Relaxed surfaces of MgZnS2 (I-42d)

Miller indices refer to the conventional cell with roughly a = 5.5 Å, c = 11.0 Å. A slab's termination, or an adsorbate's site, needn't be the most stable one. Unless it was free, the lattice is the bulk crystal's, which may come from another functional.

A (110) slab (6 Mg, 12 S and 6 Zn atoms), relaxed in r2SCAN:
24
Lattice="6.7557 0 0 -2.2152 6.3821 0 0 0 24.232" pbc="T T F"
S 2.312 5.631 7.072
S -0.034 2.344 7.159
Mg 2.092 3.329 7.569
Zn 6.48 0.165 7.67
Zn -1.033 3.141 9.087
S -1.076 5.497 9.135
Mg 1.211 6.353 9.101
S 3.499 2.4 9.276
S 0.108 2.405 11.044
Zn 2.329 3.158 11.181
S 2.298 5.508 11.159
Mg -2.151 6.341 11.18
S 3.405 2.317 13.073
Mg -1.044 3.15 13.052
Zn 1.221 6.349 13.051
S -1 5.596 13.188
S 2.391 5.591 14.956
S 0.031 2.306 15.097
Mg 2.319 3.162 15.131
Zn -2.14 6.332 15.145
Zn 5.372 3.356 16.562
Mg 3.2 0.138 16.663
S -1.142 5.536 17.073
S 3.419 2.44 17.16

A (102) slab (12 Mg, 24 S and 12 Zn atoms), relaxed in r2SCAN:
48
Lattice="5.5384 0 0 0 15.6174 0 0 0 24.2018" pbc="T T F"
S 4.19 2.039 7.067
S 4.242 5.856 7.11
S 4.069 13.649 7.094
S 4.104 9.651 7.168
Mg 5.293 0.002 7.558
Mg 5.277 11.67 7.572
Zn 5.237 3.924 7.682
Zn 5.233 7.783 7.701
Mg 2.842 1.95 9.073
Mg 2.818 5.86 9.073
Zn 2.839 9.75 9.101
Zn 2.873 13.64 9.074
S 1.381 3.9 9.227
S 1.435 7.864 9.177
S 1.533 11.7 9.181
S 1.485 15.539 9.228
S 4.239 13.692 11.023
S 4.304 1.92 11.069
S 4.194 5.772 11.138
S 4.131 9.742 11.109
Zn 0.085 15.589 11.138
Zn 0.054 3.883 11.179
Mg 0.057 7.781 11.203
Mg 0.092 11.681 11.175
Mg 2.826 1.92 12.999
Zn 2.823 5.818 13.023
Mg 2.861 13.638 13.026
S 1.424 3.929 13.063
S 1.535 7.781 13.133
Zn 2.855 9.73 13.064
S 1.362 15.577 13.093
S 1.47 11.627 13.178
S 4.204 1.837 15.025
S 4.15 5.802 14.975
S 4.254 9.78 14.974
S 4.302 13.619 15.021
Mg 0.048 3.842 15.129
Mg 0.073 7.752 15.129
Zn 0.104 11.678 15.128
Zn 0.07 15.568 15.101
Zn 2.464 1.919 16.501
Zn 2.467 5.777 16.52
Mg 2.523 9.7 16.643
Mg 2.507 13.649 16.63
S 1.335 0.05 17.033
S 1.473 3.845 17.092
S 1.42 7.663 17.135
S 1.299 11.67 17.107

A (103) slab (16 Mg, 32 S and 16 Zn atoms), relaxed in r2SCAN with the first 22 atoms held:
64
Lattice="10.3434 0 0 2.9655 10.6724 0 0 0 26.5567" pbc="T T F"
S 3.731 3.274 11.319
S 5.214 8.611 11.319
Zn 5.136 1.447 11.749
Zn 6.619 6.783 11.749
S 7.328 2.186 12.131
S 8.811 7.522 12.131
Zn 8.825 0.422 12.514
Zn 10.308 5.758 12.514
S 0.628 1.263 12.943
S 2.11 6.599 12.943
Mg 3.653 4.733 13.278
Mg 5.136 10.069 13.278
S 4.408 0.301 13.661
S 5.891 5.637 13.661
Mg 7.342 3.708 14.043
Mg 8.825 9.044 14.043
S 9.626 4.51 14.378
S 11.109 9.847 14.378
Zn 11.031 2.683 14.808
Zn 12.514 8.019 14.808
S 2.88 3.422 15.19
S 4.362 8.758 15.19
S 6.079 9.146 7.328
Mg 3.039 0.934 7.437
S 4.343 2.927 7.4
S 8.289 2.17 8.215
Mg 7.226 7.201 8.196
S 9.599 7.446 8.182
Mg 6.029 1.587 8.342
S 2.884 6.278 8.901
Zn 11.021 5.953 9.063
Zn 9.476 0.567 9.179
S 1.368 0.982 9.165
Zn 4.193 4.417 9.266
Zn 5.788 9.8 9.503
S 6.427 5.446 9.749
S 5.064 0.03 9.92
Mg 8.042 3.623 10.172
Mg 9.57 8.814 10.169
S 10.301 4.409 10.617
S 11.823 9.649 10.65
Mg 2.981 7.673 10.873
Mg 1.462 2.533 11.027
Zn 5.772 6.942 15.47
Zn 4.255 1.595 15.62
S 6.423 2.566 16.037
S 7.985 7.811 15.967
Mg 8.025 0.706 16.37
Mg 9.611 6.038 16.368
S 10.221 1.625 16.699
S 11.87 6.915 16.807
Mg 2.904 4.838 17.281
S 3.656 0.162 17.416
Zn 6.732 4.39 17.403
Zn 8.452 9.494 17.447
S 5.116 6.005 17.507
Mg 5.114 8.743 17.525
Zn 10.241 3.448 18.14
Zn 12.135 8.791 18.182
S 8.665 4.979 18.347
Mg 1.593 1.05 18.426
S 10.334 10.152 18.364
S 1.944 3.407 19.029
S 3.655 9.52 19.198

A (101) slab (12 Mg, 24 S and 12 Zn atoms), relaxed in r2SCAN:
48
Lattice="5.5384 0 0 0 12.3241 0 0 0 29.1628" pbc="T T F"
S 3.874 10.66 7.142
Mg 4.878 8.759 8.146
S 3.954 6.569 8.309
Mg 4.33 0.397 8.373
S 1.323 0.65 8.496
Zn 2.116 10.871 8.549
Zn 5.182 4.978 9.327
S 4.323 2.875 9.526
S 1.269 9.052 9.594
Zn 2.719 7.245 10.147
Zn 0.289 1.274 10.496
S 1.367 5.445 10.773
S 4.232 11.804 10.798
Mg 2.85 3.547 11.358
Mg 5.529 9.884 11.522
S 4.045 7.973 12.01
S 1.44 1.848 12.335
Mg 0.005 6.143 12.702
Mg 2.875 12.265 12.751
S 4.176 4.219 13.329
S 1.426 10.406 13.438
Zn 2.821 8.577 13.919
Zn 0.001 2.471 14.076
S 1.511 6.738 14.519
S 4.28 0.578 14.644
Zn 2.77 4.845 15.087
Zn 0.052 11.063 15.244
S 4.195 9.234 15.725
S 1.407 3.097 15.834
Mg 0.106 7.376 16.412
Mg 2.775 1.173 16.461
S 4.209 5.468 16.828
S 1.276 11.667 17.153
Mg 2.76 9.756 17.641
Mg 0.081 3.769 17.804
S 4.136 1.871 18.39
S 1.463 7.836 18.364
Zn 3.059 6.043 18.667
Zn 5.488 0.071 19.016
S 1.554 4.441 19.637
S 4.038 10.589 19.569
Zn 2.413 2.338 19.836
Zn 4.885 8.769 20.614
S 4.092 6.666 20.667
Mg 1.56 6.919 20.789
S 1.185 0.747 20.853
Mg 2.108 10.881 21.017
S 1.105 8.98 22.02
